Relaxed structures from a DFT study of hexafluoroacetylacetone (enol) adsorbed on TiN(111), with a full layer of NH in the places of the next N

They can include metastable forms and reference structures, such as a clean host or a free molecule. Learned potentials proposed many of the starting structures, and made any amorphous part.

A slab (C5F6H14N48O14Ti48), relaxed in r2SCAN+rVV10 with the first 48 atoms held:
135
Lattice="10.3475 0 0 -5.1737 8.9612 0 0 0 31" pbc="T T F"
O 1.725 0 5
O 6.898 0 5
O -0.862 1.494 5
O 4.311 1.494 5
O 1.725 2.987 5
O 6.898 2.987 5
O -0.862 4.481 5
O 4.311 4.481 5
O -3.449 5.974 5
O 1.725 5.974 5
O -0.862 7.468 5
O 4.311 7.468 5
Ti 3.449 0 5.95
Ti 8.623 0 5.95
Ti 0.862 1.494 5.95
Ti 6.036 1.494 5.95
Ti -1.725 2.987 5.95
Ti 3.449 2.987 5.95
Ti 0.862 4.481 5.95
Ti 6.036 4.481 5.95
Ti -1.725 5.974 5.95
Ti 3.449 5.974 5.95
Ti -4.311 7.468 5.95
Ti 0.862 7.468 5.95
N 0 0 7.17
N 5.174 0 7.17
N 2.587 1.494 7.17
N 7.761 1.494 7.17
N 0 2.987 7.17
N 5.174 2.987 7.17
N -2.587 4.481 7.17
N 2.587 4.481 7.17
N 0 5.974 7.17
N 5.174 5.974 7.17
N -2.587 7.468 7.17
N 2.587 7.468 7.17
Ti 1.725 0 8.389
Ti 6.898 0 8.389
Ti -0.862 1.494 8.389
Ti 4.311 1.494 8.389
Ti 1.725 2.987 8.389
Ti 6.898 2.987 8.389
Ti -0.862 4.481 8.389
Ti 4.311 4.481 8.389
Ti -3.449 5.974 8.389
Ti 1.725 5.974 8.389
Ti -0.862 7.468 8.389
Ti 4.311 7.468 8.389
N 3.456 0.012 9.599
N 0.864 1.494 9.608
N 6.035 1.5 9.612
N 3.455 2.991 9.612
N 8.616 2.993 9.61
N 0.851 4.482 9.597
N 6.036 4.483 9.613
N -1.732 5.972 9.612
N 3.458 5.973 9.611
N 0.863 7.47 9.609
N 6.037 7.46 9.613
N 3.456 8.951 9.598
Ti 5.173 0.013 10.828
Ti 2.599 1.499 10.827
Ti 7.781 1.46 10.795
Ti -0.01 2.998 10.819
Ti 2.548 4.484 10.795
Ti -0.009 5.968 10.825
Ti -2.563 7.507 10.805
Ti 2.602 7.465 10.825
Ti 5.173 8.949 10.827
Ti 5.198 3.031 10.884
Ti 7.717 4.486 10.879
Ti 5.199 5.94 10.883
N 6.902 0.008 12.041
N 4.317 1.504 12.049
N 9.484 1.494 12.036
N 1.73 2.993 12.036
N 6.92 2.955 12.023
N -0.868 4.483 12.039
N 4.272 4.484 12.027
N -3.432 6.003 12.035
N 1.728 5.974 12.039
N -0.867 7.47 12.045
N 4.316 7.463 12.047
N -3.445 8.958 12.044
Ti 8.587 2.992 13.236
Ti 3.477 5.944 13.249
Ti 3.457 0.018 13.314
Ti 0.865 1.5 13.278
Ti 6.057 1.554 13.26
Ti 3.493 3.036 13.262
Ti 0.854 4.483 13.295
Ti -1.765 5.973 13.252
Ti 6.055 7.432 13.255
Ti 0.863 7.471 13.279
Ti 3.456 8.955 13.305
N 0.005 0.008 14.328
N 5.18 0.003 14.334
N 2.585 1.5 14.334
N 7.769 1.488 14.332
N 0.009 2.985 14.319
N 2.575 4.482 14.33
N 0.006 5.98 14.33
N -2.582 7.475 14.346
N 2.578 7.47 14.333
N 5.122 2.903 14.493
N -2.433 4.466 14.501
N 5.096 6.091 14.512
Ti 6.087 4.537 15.148
H 0.037 0.054 15.342
H 7.747 1.536 15.348
H 2.52 1.563 15.347
H 4.806 2.355 15.291
H -0.023 2.931 15.333
H -1.809 4.422 15.312
H 2.589 4.481 15.345
H -0.002 5.991 15.346
H 4.796 6.592 15.349
H 2.541 7.425 15.347
H 0.073 8.933 15.347
H -2.61 7.45 15.361
O 6.513 5.16 16.903
F -0.329 1.627 17.075
C 5.918 3.924 17.146
F 3.795 4.939 17.168
H -2.187 4.761 17.378
C 6.771 2.82 17.534
O -1.51 4.051 17.481
F 3.908 2.798 17.589
C 8.113 2.907 17.635
H 6.308 1.86 17.727
C 4.563 3.979 17.758
F 8.312 0.577 17.915
C 8.983 1.741 17.961
F 4.528 4.244 19.078
F -0.798 1.839 19.171

A slab (C5F6H14N48O14Ti48), relaxed in r2SCAN+rVV10 with the first 48 atoms held:
135
Lattice="10.3475 0 0 -5.1737 8.9612 0 0 0 31" pbc="T T F"
O 1.725 0 5
O 6.898 0 5
O -0.862 1.494 5
O 4.311 1.494 5
O 1.725 2.987 5
O 6.898 2.987 5
O -0.862 4.481 5
O 4.311 4.481 5
O -3.449 5.974 5
O 1.725 5.974 5
O -0.862 7.468 5
O 4.311 7.468 5
Ti 3.449 0 5.95
Ti 8.623 0 5.95
Ti 0.862 1.494 5.95
Ti 6.036 1.494 5.95
Ti -1.725 2.987 5.95
Ti 3.449 2.987 5.95
Ti 0.862 4.481 5.95
Ti 6.036 4.481 5.95
Ti -1.725 5.974 5.95
Ti 3.449 5.974 5.95
Ti -4.311 7.468 5.95
Ti 0.862 7.468 5.95
N 0 0 7.17
N 5.174 0 7.17
N 2.587 1.494 7.17
N 7.761 1.494 7.17
N 0 2.987 7.17
N 5.174 2.987 7.17
N -2.587 4.481 7.17
N 2.587 4.481 7.17
N 0 5.974 7.17
N 5.174 5.974 7.17
N -2.587 7.468 7.17
N 2.587 7.468 7.17
Ti 1.725 0 8.389
Ti 6.898 0 8.389
Ti -0.862 1.494 8.389
Ti 4.311 1.494 8.389
Ti 1.725 2.987 8.389
Ti 6.898 2.987 8.389
Ti -0.862 4.481 8.389
Ti 4.311 4.481 8.389
Ti -3.449 5.974 8.389
Ti 1.725 5.974 8.389
Ti -0.862 7.468 8.389
Ti 4.311 7.468 8.389
N 3.449 0 9.611
N 8.623 0 9.61
N 0.863 1.494 9.61
N 6.036 1.493 9.611
N -1.725 2.987 9.611
N 3.45 2.987 9.61
N 0.862 4.482 9.61
N 6.037 4.481 9.61
N -1.725 5.975 9.611
N 3.45 5.975 9.609
N -4.311 7.468 9.61
N 0.862 7.468 9.61
Ti 0.001 0.002 10.831
Ti 2.588 1.496 10.832
Ti 7.762 1.494 10.833
Ti 0 2.992 10.83
Ti 5.175 2.988 10.834
Ti -2.585 4.48 10.835
Ti 2.588 4.481 10.829
Ti -0.003 5.975 10.832
Ti 5.175 5.976 10.83
Ti -2.587 7.469 10.835
Ti 2.586 7.47 10.83
Ti 0.001 8.96 10.834
N 1.725 0 12.05
N -0.864 1.494 12.047
N 1.725 2.989 12.049
N 4.312 4.48 12.048
N 1.723 5.974 12.045
N 4.311 7.47 12.046
N 6.899 0 12.052
N 4.311 1.494 12.051
N 6.9 2.987 12.051
N -0.862 4.481 12.054
N -3.447 5.975 12.051
N -0.862 7.467 12.054
Ti 3.452 0.007 13.291
Ti 0.864 1.496 13.282
Ti 6.039 1.499 13.29
Ti -1.723 2.99 13.292
Ti 3.451 2.994 13.293
Ti 0.865 4.481 13.288
Ti 6.039 4.487 13.286
Ti -1.72 5.979 13.296
Ti 3.455 5.975 13.278
Ti -4.309 7.472 13.289
Ti 0.868 7.471 13.291
Ti 3.446 8.957 13.293
N 0.001 0.001 14.342
N 2.588 1.496 14.348
N 5.174 2.988 14.347
N 2.584 4.485 14.346
N 5.172 5.973 14.344
N 2.587 7.465 14.349
N 5.173 0.002 14.353
N 7.763 1.494 14.355
N 0.001 2.984 14.352
N -2.588 4.482 14.356
N 0.005 5.975 14.356
N -2.588 7.469 14.356
H 10.285 0.039 15.353
H 2.567 1.509 15.362
H 7.785 1.463 15.37
H 0.01 2.959 15.367
H 5.171 2.983 15.361
H 2.583 4.524 15.36
H 7.734 4.462 15.37
H 0.028 5.96 15.371
H 5.198 6.004 15.362
H 2.604 7.339 15.359
H -2.604 7.482 15.371
H -0.004 8.952 15.368
F 1.008 1.401 17.148
F 3.665 3.794 17.2
O 3.175 6.429 17.345
F 5.8 4.15 17.387
H 3.431 8.007 17.416
O 4.047 8.806 17.506
C 4.354 6.042 17.575
C 5.464 6.909 17.723
C 5.248 8.264 17.683
F -2.798 8.758 17.683
C 4.581 4.553 17.819
C 1.158 0.312 17.931
H 6.455 6.52 17.903
F 4.517 4.263 19.13
F 1.156 0.748 19.202

A slab (C5F6H14N48O14Ti48), relaxed in r2SCAN+rVV10 with the first 48 atoms held:
135
Lattice="10.3475 0 0 -5.1737 8.9612 0 0 0 31" pbc="T T F"
O 1.725 0 5
O 6.898 0 5
O -0.862 1.494 5
O 4.311 1.494 5
O 1.725 2.987 5
O 6.898 2.987 5
O -0.862 4.481 5
O 4.311 4.481 5
O -3.449 5.974 5
O 1.725 5.974 5
O -0.862 7.468 5
O 4.311 7.468 5
Ti 3.449 0 5.95
Ti 8.623 0 5.95
Ti 0.862 1.494 5.95
Ti 6.036 1.494 5.95
Ti -1.725 2.987 5.95
Ti 3.449 2.987 5.95
Ti 0.862 4.481 5.95
Ti 6.036 4.481 5.95
Ti -1.725 5.974 5.95
Ti 3.449 5.974 5.95
Ti -4.311 7.468 5.95
Ti 0.862 7.468 5.95
N 0 0 7.17
N 5.174 0 7.17
N 2.587 1.494 7.17
N 7.761 1.494 7.17
N 0 2.987 7.17
N 5.174 2.987 7.17
N -2.587 4.481 7.17
N 2.587 4.481 7.17
N 0 5.974 7.17
N 5.174 5.974 7.17
N -2.587 7.468 7.17
N 2.587 7.468 7.17
Ti 1.725 0 8.389
Ti 6.898 0 8.389
Ti -0.862 1.494 8.389
Ti 4.311 1.494 8.389
Ti 1.725 2.987 8.389
Ti 6.898 2.987 8.389
Ti -0.862 4.481 8.389
Ti 4.311 4.481 8.389
Ti -3.449 5.974 8.389
Ti 1.725 5.974 8.389
Ti -0.862 7.468 8.389
Ti 4.311 7.468 8.389
N 3.449 0 9.61
N 8.623 0 9.61
N 0.862 1.494 9.61
N 6.036 1.494 9.609
N -1.725 2.988 9.61
N 3.45 2.987 9.61
N 0.863 4.481 9.611
N 6.037 4.481 9.611
N -1.724 5.975 9.611
N 3.45 5.974 9.611
N -4.311 7.468 9.611
N 0.863 7.467 9.61
Ti 0 0.001 10.832
Ti 5.174 0 10.83
Ti 2.587 1.495 10.831
Ti 7.762 1.495 10.83
Ti -0.002 2.99 10.83
Ti 5.174 2.99 10.83
Ti -2.584 4.484 10.831
Ti 2.589 4.481 10.834
Ti 0.001 5.974 10.835
Ti 5.177 5.974 10.834
Ti -2.587 7.469 10.834
Ti 2.587 7.469 10.834
N 1.725 0 12.05
N 6.9 0 12.048
N -0.863 1.495 12.049
N 4.311 1.496 12.046
N 1.726 2.989 12.048
N 6.9 2.989 12.045
N -0.862 4.482 12.053
N 4.312 4.481 12.052
N -3.448 5.974 12.054
N 1.725 5.973 12.051
N -0.863 7.466 12.05
N 4.312 7.468 12.052
Ti 3.452 0.004 13.286
Ti 8.624 0.007 13.293
Ti 0.867 1.498 13.283
Ti 6.04 1.492 13.279
Ti -1.72 2.989 13.288
Ti 3.461 2.991 13.295
Ti 0.866 4.485 13.292
Ti 6.037 4.482 13.291
Ti -1.724 5.977 13.296
Ti 3.45 5.979 13.291
Ti -4.311 7.474 13.291
Ti 0.863 7.473 13.287
N 0 0.001 14.349
N 5.177 0.002 14.344
N 2.588 1.494 14.342
N 7.76 1.499 14.346
N 5.177 2.987 14.35
N 2.588 7.469 14.348
N 0.003 2.987 14.351
N 2.586 4.481 14.355
N 7.759 4.478 14.356
N 0.001 5.977 14.355
N 5.174 5.977 14.353
N -2.586 7.471 14.357
H 10.331 0.018 15.364
H 2.574 1.544 15.354
H 7.713 1.512 15.36
H 5.267 2.902 15.36
H 0.007 2.959 15.366
H 2.588 4.437 15.37
H 7.745 4.441 15.371
H 0.017 5.981 15.371
H 5.172 5.966 15.368
H -2.602 7.483 15.372
H 2.578 7.463 15.362
H -0.054 8.947 15.361
F 0.852 1.374 17.148
F 7.787 0.21 17.199
O 5.767 1.972 17.349
H 4.279 2.555 17.426
F 1.221 7.514 17.379
O 3.278 2.43 17.517
C 5.501 0.759 17.576
C 4.19 0.245 17.725
C 3.133 1.12 17.688
F -3.632 8.347 17.697
C 1.494 8.767 17.817
C 1.715 0.699 17.937
H -1.153 8.155 17.901
F 1.776 8.668 19.127
F 1.338 0.93 19.206

A slab (C5F6H14N48O14Ti48), relaxed in r2SCAN+rVV10 with the first 48 atoms held:
135
Lattice="10.3475 0 0 -5.1737 8.9612 0 0 0 31" pbc="T T F"
O 1.725 0 5
O 6.898 0 5
O -0.862 1.494 5
O 4.311 1.494 5
O 1.725 2.987 5
O 6.898 2.987 5
O -0.862 4.481 5
O 4.311 4.481 5
O -3.449 5.974 5
O 1.725 5.974 5
O -0.862 7.468 5
O 4.311 7.468 5
Ti 3.449 0 5.95
Ti 8.623 0 5.95
Ti 0.862 1.494 5.95
Ti 6.036 1.494 5.95
Ti -1.725 2.987 5.95
Ti 3.449 2.987 5.95
Ti 0.862 4.481 5.95
Ti 6.036 4.481 5.95
Ti -1.725 5.974 5.95
Ti 3.449 5.974 5.95
Ti -4.311 7.468 5.95
Ti 0.862 7.468 5.95
N 0 0 7.17
N 5.174 0 7.17
N 2.587 1.494 7.17
N 7.761 1.494 7.17
N 0 2.987 7.17
N 5.174 2.987 7.17
N -2.587 4.481 7.17
N 2.587 4.481 7.17
N 0 5.974 7.17
N 5.174 5.974 7.17
N -2.587 7.468 7.17
N 2.587 7.468 7.17
Ti 1.725 0 8.389
Ti 6.898 0 8.389
Ti -0.862 1.494 8.389
Ti 4.311 1.494 8.389
Ti 1.725 2.987 8.389
Ti 6.898 2.987 8.389
Ti -0.862 4.481 8.389
Ti 4.311 4.481 8.389
Ti -3.449 5.974 8.389
Ti 1.725 5.974 8.389
Ti -0.862 7.468 8.389
Ti 4.311 7.468 8.389
N 3.449 0.001 9.61
N 8.623 0 9.611
N 0.863 1.493 9.611
N 6.036 1.494 9.61
N -1.724 2.987 9.61
N 3.449 2.987 9.611
N 0.863 4.481 9.61
N 6.036 4.482 9.61
N -1.724 5.975 9.609
N 3.449 5.975 9.611
N -4.312 7.468 9.61
N 0.863 7.468 9.61
Ti 5.175 0.002 10.83
Ti 2.587 1.494 10.834
Ti 7.762 1.496 10.832
Ti 0.001 2.988 10.834
Ti 5.174 2.992 10.83
Ti -2.586 4.481 10.829
Ti 2.588 4.481 10.835
Ti 0.002 5.976 10.83
Ti 5.171 5.975 10.832
Ti -2.587 7.47 10.83
Ti 2.587 7.469 10.834
Ti -5.173 8.96 10.834
N 6.899 0.001 12.049
N 4.31 1.494 12.047
N 6.898 2.989 12.049
N -0.862 4.48 12.048
N 6.897 5.975 12.045
N -0.863 7.47 12.046
N 1.725 0 12.052
N -0.862 1.494 12.052
N 1.726 2.987 12.052
N 4.311 4.482 12.054
N 1.727 5.975 12.051
N 4.312 7.467 12.054
Ti 8.625 0.007 13.291
Ti 0.865 1.5 13.291
Ti 6.037 1.496 13.283
Ti -1.723 2.994 13.293
Ti 3.45 2.991 13.292
Ti 0.865 4.487 13.286
Ti 6.039 4.482 13.288
Ti -1.718 5.975 13.279
Ti 3.453 5.98 13.296
Ti -4.306 7.472 13.291
Ti 0.865 7.472 13.287
Ti -1.727 8.958 13.294
N 5.174 0.001 14.341
N 7.762 1.496 14.348
N 0 2.988 14.348
N -2.59 4.485 14.345
N -0.002 5.974 14.344
N -2.587 7.465 14.349
N -0.001 0.002 14.354
N 2.589 1.495 14.355
N 5.174 2.985 14.351
N 2.586 4.482 14.356
N 5.179 5.975 14.356
N 2.586 7.47 14.356
H 5.119 0.03 15.353
H 2.614 1.463 15.37
H 7.741 1.51 15.363
H -0.005 2.987 15.362
H 5.181 2.96 15.366
H -2.591 4.523 15.36
H 2.56 4.462 15.37
H 0.026 6.007 15.361
H 5.202 5.96 15.371
H -2.57 7.338 15.359
H 2.567 7.483 15.371
H 5.17 8.952 15.368
F 6.141 1.46 17.145
F -1.501 3.834 17.203
O -2.012 6.466 17.345
F 0.632 4.209 17.38
H -1.771 8.046 17.419
O -1.161 8.851 17.509
C -0.83 6.089 17.574
C 0.273 6.966 17.722
C 0.045 8.319 17.683
F 2.343 8.828 17.691
C -0.589 4.602 17.817
C 6.294 0.375 17.933
H 1.267 6.586 17.901
F -0.644 4.312 19.129
F 6.284 0.815 19.202

A slab (C5F6H14N48O14Ti48), relaxed in rev-vdW-DF2 with the first 48 atoms held:
135
Lattice="10.362 0 0 -5.181 8.9737 0 0 0 31.0434" pbc="T T F"
O 1.727 0 5.007
O 6.908 0 5.007
O -0.863 1.496 5.007
O 4.317 1.496 5.007
O 1.727 2.991 5.007
O 6.908 2.991 5.007
O -0.863 4.487 5.007
O 4.317 4.487 5.007
O -3.454 5.982 5.007
O 1.727 5.982 5.007
O -0.863 7.479 5.007
O 4.317 7.479 5.007
Ti 3.454 0 5.958
Ti 8.635 0 5.958
Ti 0.863 1.496 5.958
Ti 6.045 1.496 5.958
Ti -1.727 2.991 5.958
Ti 3.454 2.991 5.958
Ti 0.863 4.487 5.958
Ti 6.045 4.487 5.958
Ti -1.727 5.982 5.958
Ti 3.454 5.982 5.958
Ti -4.317 7.479 5.958
Ti 0.863 7.479 5.958
N 0 0 7.18
N 5.181 0 7.18
N 2.591 1.496 7.18
N 7.772 1.496 7.18
N 0 2.991 7.18
N 5.181 2.991 7.18
N -2.591 4.487 7.18
N 2.591 4.487 7.18
N 0 5.982 7.18
N 5.181 5.982 7.18
N -2.591 7.479 7.18
N 2.591 7.479 7.18
Ti 1.727 0 8.401
Ti 6.908 0 8.401
Ti -0.863 1.496 8.401
Ti 4.317 1.496 8.401
Ti 1.727 2.991 8.401
Ti 6.908 2.991 8.401
Ti -0.863 4.487 8.401
Ti 4.317 4.487 8.401
Ti -3.454 5.982 8.401
Ti 1.727 5.982 8.401
Ti -0.863 7.479 8.401
Ti 4.317 7.479 8.401
N 3.461 0.012 9.612
N 0.865 1.496 9.621
N 6.044 1.502 9.625
N 3.46 2.995 9.625
N 8.628 2.997 9.623
N 0.852 4.489 9.61
N 6.045 4.489 9.626
N -1.734 5.98 9.625
N 3.463 5.981 9.625
N 0.865 7.48 9.622
N 6.046 7.471 9.626
N 3.461 8.964 9.611
Ti 5.181 0.012 10.844
Ti 2.603 1.501 10.842
Ti 7.791 1.463 10.812
Ti -0.008 3.001 10.834
Ti 2.554 4.49 10.812
Ti -0.008 5.978 10.84
Ti -2.568 7.516 10.822
Ti 2.604 7.476 10.841
Ti 5.181 8.963 10.843
Ti 5.205 3.033 10.895
Ti 7.731 4.492 10.891
Ti 5.205 5.951 10.895
N 6.927 2.965 12.043
N 4.285 4.491 12.047
N 6.911 0.009 12.058
N 4.324 1.506 12.064
N 9.497 1.496 12.052
N 1.734 2.997 12.052
N -0.87 4.489 12.054
N -3.44 6.007 12.055
N 1.731 5.983 12.055
N -0.868 7.479 12.061
N 4.323 7.473 12.063
N -3.45 8.969 12.06
Ti 3.462 0.018 13.326
Ti 0.867 1.5 13.289
Ti 6.066 1.552 13.275
Ti 3.495 3.038 13.277
Ti 8.601 2.994 13.251
Ti 0.855 4.488 13.306
Ti -1.766 5.983 13.268
Ti 3.48 5.952 13.266
Ti 6.063 7.443 13.273
Ti 0.864 7.481 13.292
Ti 3.461 8.967 13.319
N 0.01 2.989 14.343
N 0.004 0.008 14.355
N 5.186 0.002 14.36
N 2.588 1.501 14.36
N 7.782 1.49 14.358
N 2.577 4.488 14.355
N 0.006 5.988 14.356
N -2.584 7.487 14.371
N 2.582 7.481 14.359
N 5.126 2.9 14.522
N -2.43 4.472 14.528
N 5.102 6.101 14.541
Ti 6.097 4.535 15.171
H 4.808 2.344 15.325
H -1.8 4.431 15.346
H 0.041 0.057 15.378
H 7.758 1.544 15.383
H 2.524 1.561 15.382
H -0.014 2.934 15.366
H 2.595 4.486 15.379
H 0.001 5.999 15.381
H 4.798 6.605 15.387
H 2.545 7.439 15.383
H -2.609 7.463 15.396
H 0.068 8.946 15.382
O 6.519 5.149 16.936
F -0.236 1.668 17.164
C 5.948 3.893 17.187
F 3.791 4.876 17.231
H -2.196 4.794 17.412
O -1.49 4.097 17.523
C 6.83 2.808 17.584
F 3.954 2.72 17.661
C 8.176 2.929 17.694
H 6.383 1.837 17.797
C 4.595 3.925 17.816
F 8.426 0.598 18.042
C 9.075 1.788 18.054
F 4.573 4.198 19.148
F -0.718 1.935 19.271

A slab (C5F6H14N48O14Ti48), relaxed in vdW-DF2 with the first 48 atoms held:
135
Lattice="10.6041 0 0 -5.3021 9.1834 0 0 0 31.7688" pbc="T T F"
O 1.768 0 5.124
O 7.069 0 5.124
O -0.883 1.531 5.124
O 4.418 1.531 5.124
O 1.768 3.061 5.124
O 7.069 3.061 5.124
O -0.883 4.592 5.124
O 4.418 4.592 5.124
O -3.535 6.122 5.124
O 1.768 6.122 5.124
O -0.883 7.653 5.124
O 4.418 7.653 5.124
Ti 3.534 0 6.098
Ti 8.837 0 6.098
Ti 0.883 1.531 6.098
Ti 6.186 1.531 6.098
Ti -1.768 3.061 6.098
Ti 3.534 3.061 6.098
Ti 0.883 4.592 6.098
Ti 6.186 4.592 6.098
Ti -1.768 6.122 6.098
Ti 3.534 6.122 6.098
Ti -4.418 7.653 6.098
Ti 0.883 7.653 6.098
N 0 0 7.348
N 5.302 0 7.348
N 2.651 1.531 7.348
N 7.953 1.531 7.348
N 0 3.061 7.348
N 5.302 3.061 7.348
N -2.651 4.592 7.348
N 2.651 4.592 7.348
N 0 6.122 7.348
N 5.302 6.122 7.348
N -2.651 7.653 7.348
N 2.651 7.653 7.348
Ti 1.768 0 8.597
Ti 7.069 0 8.597
Ti -0.883 1.531 8.597
Ti 4.418 1.531 8.597
Ti 1.768 3.061 8.597
Ti 7.069 3.061 8.597
Ti -0.883 4.592 8.597
Ti 4.418 4.592 8.597
Ti -3.535 6.122 8.597
Ti 1.768 6.122 8.597
Ti -0.883 7.653 8.597
Ti 4.418 7.653 8.597
N 3.542 0.014 9.835
N 0.884 1.531 9.846
N 6.186 1.536 9.848
N 3.539 3.066 9.848
N 8.83 3.065 9.846
N 0.87 4.593 9.832
N 6.186 4.593 9.85
N -1.774 6.121 9.849
N 3.542 6.12 9.847
N 6.187 7.646 9.849
N 0.884 7.654 9.847
N 3.542 9.172 9.833
Ti 5.3 0.017 11.096
Ti 2.667 1.538 11.095
Ti 7.977 1.485 11.06
Ti -0.014 3.075 11.087
Ti 2.599 4.594 11.06
Ti -0.013 6.113 11.094
Ti 2.67 7.648 11.092
Ti -2.622 7.703 11.07
Ti 5.3 9.167 11.096
Ti 5.332 3.114 11.162
Ti 7.897 4.597 11.159
Ti 5.333 6.078 11.163
N 7.074 0.006 12.333
N 4.423 1.541 12.343
N 9.718 1.529 12.329
N 7.096 3.019 12.314
N 1.768 3.068 12.329
N -0.891 4.593 12.335
N 4.368 4.594 12.317
N 1.768 6.121 12.332
N -3.513 6.162 12.325
N 4.423 7.646 12.342
N -0.889 7.656 12.338
N -3.53 9.181 12.337
Ti 0.886 1.534 13.607
Ti 6.206 1.601 13.582
Ti 3.587 3.115 13.584
Ti 8.791 3.069 13.558
Ti 0.873 4.591 13.644
Ti -1.819 6.117 13.573
Ti 3.569 6.085 13.572
Ti 6.203 7.605 13.581
Ti 0.883 7.656 13.607
Ti 3.54 9.174 13.649
Ti 3.541 0.018 13.659
N 0 0.009 14.667
N 5.306 0.001 14.671
N 2.647 1.534 14.672
N 7.961 1.524 14.67
N 0.009 3.058 14.658
N 2.636 4.592 14.669
N 0.006 6.126 14.668
N -2.646 7.661 14.685
N 2.641 7.657 14.67
N 5.252 2.983 14.844
N -2.515 4.576 14.857
N 5.228 6.225 14.869
Ti 6.235 4.644 15.55
H 4.939 2.438 15.649
H 0.04 0.048 15.686
H 2.594 1.602 15.69
H 7.955 1.557 15.689
H -0.024 3 15.677
H -1.894 4.548 15.673
H 2.659 4.593 15.688
H -0.008 6.152 15.688
H 4.922 6.729 15.708
H -2.669 7.638 15.705
H 2.61 7.606 15.69
H 0.073 9.168 15.69
O 6.626 5.253 17.343
F -0.419 1.652 17.481
C 6.064 3.977 17.6
F 3.871 4.944 17.591
H -2.208 4.879 17.901
C 6.949 2.895 18.02
O -1.557 4.144 17.971
F 4.058 2.769 18.058
C 8.298 2.985 18.136
H 6.49 1.938 18.228
C 4.695 4 18.209
F 8.498 0.628 18.498
C 9.183 1.817 18.456
F -0.753 1.954 19.642
F 4.641 4.293 19.555
